Crystal record: ZnIn4As4S (R3m)

ZnIn4As4S was modelled from ZnGa4As4S (R3m; itself a constructed crystal) by replacing Ga by In.

Method
The geometry is from HSE06 (VASP, 450 eV cutoff) under symmetry constraints. Values from r2SCAN (VASP), the machine-learned potential PET-OMAD-S and PBEsol (VASP) follow a separate relaxation.

Computing times, on virtual CPUs of a shared Intel Xeon server
Method | k-points | One run
HSE06 (VASP) | 3×3×3 | 8.7 min on 16 CPUs
PBEsol (VASP) | 8×8×8 | 4.8 min on 2 CPUs
r2SCAN (VASP) | 8×8×8 | 4.3 min on 12 CPUs
PET-OMAD-S | n/a | under 1 s on 1 CPU
One run is the wall time to compute the 10-atom cell from scratch, at fixed geometry with those k-points, plus any analysis of its bands, orbitals and charges, which differs between methods. Semilocal runs correct the energies, forces and stresses of HSE06 (VASP) for a coarse k-mesh, and a single run's time leaves them out.

The formation energy's elemental references include the S8 molecule. The HSE06 k-mesh is coarse, which can put its gap about 0.1 eV off.

Structure
The crystal is trigonal (R3m). Its primitive cell in extended XYZ format, in Å:
10
Lattice="-4.2518 0 0 2.1259 -3.6822 0 2.1259 1.2274 17.2058" pbc="T T T"
S 2.126 -1.227 16.483
Zn 0 0 0.014
In 0 -2.455 6.876
In 2.126 -1.227 13.971
In -2.126 -1.227 3.325
In 0 0 10.43
As 0 -2.455 9.532
As -2.126 -1.227 5.979
As 0 0 13.085
As 0 0 2.435

Zn has 1 As at 2.42 and 3 S at 2.56 Å.

Properties
Property | HSE06 | r2SCAN | PET-OMAD-S | PBEsol
Band gap (eV) | 0.58 | 0.20 | n/a | 0.00
Formation energy (eV/atom) | −0.431 | −0.452 | −0.265 | −0.261
Volume per atom (Å³) | 26.94 | 26.92 | 26.65 | 26.62
Bulk modulus (GPa) | n/a | n/a | 55 | n/a

In HSE06 the valence edge is mainly As p; the conduction edge is mainly In s and As s.

Stability
At 0 K, PET-OMAD-S finds no imaginary vibration in a supercell of 40 atoms.